Relaxed surfaces of MgNi2O4 (Fd-3m)

Miller indices refer to the conventional cell with roughly a = 8.2 Å. A slab's termination, or an adsorbate's site, needn't be the most stable one. Unless it was free, the lattice is the bulk crystal's, which may come from another functional.

A (100) slab (12 Mg, 24 Ni and 48 O atoms, net moment 24 μB), relaxed in r2SCAN with the first 30 atoms held:
84
Lattice="8.2051 0 0 0 8.2051 0 0 0 26.6277" pbc="T T F"
Mg 1.026 3.077 11.263
Mg 5.128 7.179 11.263
O 6.045 2.16 12.179
O 4.211 3.994 12.179
O 1.943 6.263 12.179
O 0.109 8.096 12.179
Ni 2.051 0 12.288
Ni 4.103 2.051 12.288
Ni 6.154 4.103 12.288
Ni 0 6.154 12.288
O 3.994 0.109 12.397
O 2.16 1.943 12.397
O 8.096 4.211 12.397
O 6.263 6.045 12.397
Mg 7.179 1.026 13.314
Mg 3.077 5.128 13.314
O 2.16 0.109 14.231
O 3.994 1.943 14.231
O 6.263 4.211 14.231
O 8.096 6.045 14.231
Ni 4.103 0 14.339
Ni 2.051 2.051 14.339
Ni 0 4.103 14.339
Ni 6.154 6.154 14.339
O 0.109 2.16 14.448
O 1.943 3.994 14.448
O 4.211 6.263 14.448
O 6.045 8.096 14.448
Mg 5.128 3.077 15.365
Mg 1.026 7.179 15.365
O 7.921 0.284 8.049
O 2.335 5.87 8.049
O 1.828 2.191 8.079
O 0.224 3.962 8.079
O 6.014 6.377 8.083
O 4.242 7.982 8.083
Ni 6.073 0.037 8.21
Ni 8.168 2.133 8.208
Ni 2.088 4.021 8.208
Ni 4.184 6.117 8.21
Mg 1.026 7.179 8.271
O 6.232 1.972 8.361
O 4.025 4.181 8.361
Mg 3.153 1.104 9.027
Mg 7.103 5.05 9.027
O 0.141 6.291 9.975
O 1.91 8.068 9.975
Ni 8.138 0.068 10.24
O 6.207 0.214 10.209
O 7.99 2.002 10.206
Ni 6.132 2.074 10.227
Ni 4.125 4.08 10.227
O 2.266 4.151 10.206
O 4.049 5.94 10.209
Ni 2.118 6.086 10.24
O 4.252 2.199 10.266
O 6.005 3.955 10.266
O 7.99 0.049 16.422
O 6.207 1.837 16.419
Ni 8.138 1.984 16.388
Ni 2.118 4.17 16.388
O 4.049 4.317 16.419
O 2.266 6.105 16.422
Ni 4.125 6.177 16.401
O 6.005 6.301 16.362
O 4.252 8.058 16.362
Ni 6.132 8.182 16.401
O 1.91 2.188 16.653
O 0.141 3.965 16.653
Mg 3.153 0.948 17.601
Mg 7.103 5.206 17.601
O 6.232 0.079 18.267
O 4.025 6.075 18.267
Ni 6.073 2.014 18.418
Mg 1.026 3.077 18.356
Ni 4.184 4.139 18.418
Ni 2.088 6.235 18.419
Ni 8.168 8.124 18.419
O 4.242 2.275 18.545
O 6.014 3.879 18.545
O 0.224 6.294 18.548
O 1.828 8.065 18.548
O 7.921 1.767 18.579
O 2.335 4.387 18.579

A (100) slab (6 Mg, 12 Ni and 24 O atoms, net moment 12 μB), relaxed in r2SCAN with the first 14 atoms held:
42
Lattice="5.8019 0 0 0 5.8019 0 0 0 25.7108" pbc="T T F"
Mg 4.351 2.901 11.263
O 0.154 0 12.179
O 2.747 0 12.179
Ni 1.45 1.45 12.288
Ni 1.45 4.351 12.288
O 0.154 2.901 12.397
O 2.747 2.901 12.397
Mg 4.351 0 13.314
O 1.45 1.604 14.231
O 1.45 4.198 14.231
Ni 0 2.901 14.339
Ni 2.901 2.901 14.339
O 4.351 1.604 14.448
O 4.351 4.198 14.448
O 3.222 0 7.915
O 5.481 0 7.915
O 3.134 2.901 8.011
O 5.569 2.901 8.011
Ni 4.351 1.492 8.086
Ni 4.351 4.31 8.086
Mg 1.45 0 8.244
Mg 1.45 2.901 9.046
O 1.45 1.217 9.994
O 1.45 4.585 9.994
O 4.351 1.297 10.117
O 4.351 4.505 10.117
Ni 2.973 0 10.223
Ni 5.73 0 10.223
Mg 1.45 0 15.313
O 3.116 0 16.312
O 5.587 0 16.312
O 3.085 2.901 16.323
O 5.617 2.901 16.323
Ni 4.351 1.445 16.358
Ni 4.351 4.357 16.358
Mg 1.45 2.901 17.561
O 4.351 1.224 18.2
O 4.351 4.578 18.2
Ni 0.019 0 18.295
Ni 2.882 0 18.295
O 1.45 1.176 18.431
O 1.45 4.626 18.431

A (311) slab (10 Mg, 20 Ni and 40 O atoms, net moment 20 μB), relaxed in r2SCAN with the first 24 atoms held:
70
Lattice="5.8019 0 0 -2.9009 9.6214 0 0 0 26.6897" pbc="T T F"
Ni 1.45 4.811 11.588
O 0.154 6.169 12.108
O 2.747 6.169 12.108
O 1.45 1.497 12.173
O 4.351 1.405 12.37
Mg -1.45 9.184 12.515
Ni 0 2.624 12.825
Ni 2.901 2.624 12.825
Ni 1.45 7.435 12.825
Mg -1.45 5.685 13.134
O 1.45 3.843 13.279
O 4.351 3.751 13.476
O 0.154 8.7 13.542
O 2.747 8.7 13.542
Ni 4.351 0.437 14.062
O -0.154 1.796 14.582
O 3.055 1.796 14.582
O 1.45 6.745 14.647
O -1.45 6.653 14.844
Mg 1.45 4.811 14.989
Ni 4.351 3.061 15.299
Ni 0 7.872 15.299
Ni 2.901 7.872 15.299
Mg 1.45 1.312 15.608
O 2.364 6.327 7.093
O 4.361 0.541 7.404
O 1.436 0.519 7.571
Mg 1.499 8.127 7.594
Ni -0.021 1.669 7.926
Ni 2.94 1.664 7.904
Ni -1.802 6.739 7.915
O 4.352 2.854 8.215
Mg 1.791 4.856 8.175
O 1.497 2.903 8.318
O -0.167 7.651 8.533
O 3 8.094 8.87
Ni -1.402 9.239 9.222
O 2.742 0.932 9.739
O -1.661 5.791 9.665
O 0.185 1.074 9.797
Mg 4.394 3.844 9.942
O 1.325 5.697 9.901
Ni 1.481 2.238 10.345
Ni -0.029 6.925 10.31
Ni 2.891 7.015 10.413
Mg 4.378 0.419 10.67
O -1.281 8.221 10.825
O 2.772 3.425 11.001
O 0.181 3.473 11.064
O 1.541 8.118 11.083
O 1.515 9.124 15.754
O -0.18 4.283 15.856
O -1.367 9.001 15.86
O 3.041 4.352 16.027
Ni -1.444 5.681 16.521
O 4.368 2.394 17.107
O -0.167 7.021 17.083
O 3.041 7.157 17.152
O 1.286 2.283 17.293
Mg 4.492 0.421 17.566
Ni -0.012 3.553 17.705
Ni -1.388 8.308 17.741
Ni 2.9 3.489 17.755
Mg 1.452 6.422 17.96
O -1.349 4.757 18.117
O 1.415 4.553 18.292
O -2.506 9.573 18.439
O -0.04 9.346 18.462
Ni 1.763 1.178 18.715
O 2.862 2.428 19.223

A (211) slab (14 Mg, 28 Ni and 56 O atoms, net moment 28.7 μB), relaxed in r2SCAN with the first 34 atoms held:
98
Lattice="5.8019 0 0 0 14.2117 0 0 0 26.044" pbc="T T F"
Ni 0 7.106 11.347
Ni 2.901 7.106 11.347
O 3.055 10.722 11.258
O 5.648 10.722 11.258
O 0.154 3.49 11.436
O 2.747 3.49 11.436
O 4.351 8.227 12.007
O 1.45 1.373 12.185
Ni 1.45 4.737 12.185
O 1.45 8.102 12.185
Mg 1.45 10.067 12.185
Ni 4.351 11.843 12.185
Mg 1.45 13.62 12.185
O 4.351 1.247 12.362
O 0.154 5.984 12.933
O 2.747 5.984 12.933
Ni 0 2.369 13.022
Ni 2.901 2.369 13.022
O 3.055 12.965 13.111
O 5.648 12.965 13.111
O 1.45 3.49 13.682
Ni 4.351 0 13.859
O 4.351 3.365 13.859
Mg 4.351 5.329 13.859
Ni 1.45 7.106 13.859
Mg 4.351 8.882 13.859
O 4.351 10.847 13.859
O 1.45 10.722 14.037
O 3.055 1.247 14.608
O 5.648 1.247 14.608
Ni 0 11.843 14.697
Ni 2.901 11.843 14.697
O 0.154 8.227 14.786
O 2.747 8.227 14.786
O 4.351 1.375 7.138
O 1.45 1.099 7.415
Ni 4.351 4.868 7.524
Mg 4.351 13.723 7.533
Ni 0.003 2.219 7.979
Ni 2.898 2.219 7.979
O 3.055 6.118 7.954
O 5.648 6.118 7.954
O 0.142 12.962 8.239
O 2.759 12.962 8.239
O 1.45 3.326 8.632
O 4.351 3.353 8.595
Mg 1.45 5.351 8.78
Ni 4.351 7.09 8.86
Ni 1.45 14.117 8.875
Mg 1.45 8.912 8.973
O 4.351 10.684 9.087
O 1.45 10.796 9.07
O 0.169 1.095 9.613
O 2.732 1.095 9.613
O 3.07 8.187 9.683
O 5.633 8.187 9.683
Ni 0.011 11.8 9.687
Ni 2.89 11.8 9.687
O 4.351 12.785 10.445
O 1.45 12.95 10.356
Ni 1.45 2.335 10.461
Mg 4.351 4.114 10.507
Ni 4.351 9.459 10.497
Mg 4.351 0.528 10.554
O 4.351 6.072 10.592
O 1.45 5.937 10.688
O 4.351 13.008 15.38
Ni 4.351 2.329 15.547
Mg 1.45 4.138 15.491
O 1.45 6.096 15.467
Ni 1.45 9.431 15.462
O 1.45 12.813 15.491
Mg 1.45 0.581 15.606
O 4.351 6.067 15.838
O 0.181 10.6 16.166
O 2.72 10.6 16.166
O 3.072 3.459 16.355
O 5.631 3.459 16.355
Ni 0.013 7.187 16.431
Ni 2.888 7.187 16.431
O 1.45 8.277 16.941
Ni 4.351 4.711 17.234
Ni 1.45 11.606 17.175
O 4.351 1.24 17.364
O 1.45 1.267 17.448
O 4.351 8.447 17.407
Mg 4.351 10.534 17.443
Mg 4.351 13.419 17.401
Ni 0.019 2.331 17.997
Ni 2.882 2.331 17.997
O 2.965 12.124 18.023
O 5.738 12.124 18.023
O 3.009 6.025 18.089
O 5.694 6.025 18.089
O 4.351 3.415 18.595
Mg 1.45 5.115 18.649
Ni 4.351 7.165 18.722
O 1.45 3.233 18.797

A (210) slab (12 Mg, 24 Ni and 48 O atoms, net moment 25.8 μB), relaxed in r2SCAN with the first 34 atoms held:
84
Lattice="8.2051 0 0 -4.1026 9.1736 0 0 0 25.5228" pbc="T T F"
O -0.109 5.456 10.732
O 1.943 1.063 10.829
O 6.263 0.771 10.927
Ni 0 0.917 10.878
Ni -2.051 5.504 10.878
O 4.211 5.553 11.024
Mg -1.026 8.715 11.337
O 0.109 2.703 11.65
O 2.16 7.485 11.747
Ni 2.051 2.752 11.795
O -2.16 7.193 11.844
Ni 4.103 7.339 11.795
O 3.994 2.801 11.941
Mg 1.026 5.963 12.254
O 3.994 9.125 12.567
Ni 6.154 0 12.713
Ni 4.103 4.587 12.713
O 6.045 4.733 12.664
O 2.16 4.441 12.761
O 4.211 0.049 12.859
Mg -1.026 3.211 13.171
O 4.211 6.373 13.484
Ni 4.103 1.835 13.63
O 2.16 1.981 13.582
Ni -2.051 6.422 13.63
O 6.045 1.689 13.679
O -0.109 6.47 13.776
Mg 1.026 0.459 14.089
O 3.994 3.621 14.402
Ni 2.051 3.669 14.548
Ni 0 8.256 14.548
O 1.943 8.402 14.499
O -1.943 8.11 14.596
O 0.109 3.718 14.693
O 6.104 3.66 6.975
Mg 6.677 2.132 8.032
O 4.533 5.746 8.011
Ni -2.037 4.956 8.1
O 2.17 0.242 8.202
O 5.814 0.408 8.309
O -0.06 4.771 8.331
Ni 4.014 0.309 8.386
Mg -3.076 7.728 8.561
O 3.826 2.05 8.88
Ni 1.997 1.927 9.042
O 1.928 6.739 8.996
O 0.129 2.039 9.092
O -1.698 6.464 9.126
Ni 0.129 6.495 9.094
Mg 3.133 5.224 9.313
O 6.333 3.677 9.74
O 0.116 8.246 9.779
O 1.911 3.64 9.884
Ni 0.019 3.746 9.917
Ni 2.065 8.35 9.9
O 3.997 8.313 10.066
Mg 5.072 2.291 10.422
Mg 3.092 6.886 15.017
O 4.141 0.934 15.292
Ni 6.2 0.905 15.398
O 1.977 5.324 15.399
O -0.025 1.106 15.519
Ni -0.021 5.499 15.468
O -2.03 5.689 15.468
Mg 5.066 4.129 16.009
O -0.182 7.283 16.307
O 6.321 2.62 16.358
Ni 0 2.753 16.365
O 1.891 2.876 16.446
Ni -2.038 7.354 16.386
O 4.305 7.391 16.544
Mg 3.099 1.289 17.04
O 2.39 9.107 16.996
O 0.076 4.513 17.07
Ni 0.123 0.008 17.165
Ni 1.924 4.597 17.263
O -2.181 8.922 17.364
O 3.784 4.523 17.466
Mg 0.907 8.01 17.779
O -0.092 1.735 17.931
Ni 6.116 1.53 18.028
Ni 3.717 6.317 17.965
O 1.894 6.277 18.158
O 4.482 0.743 18.315
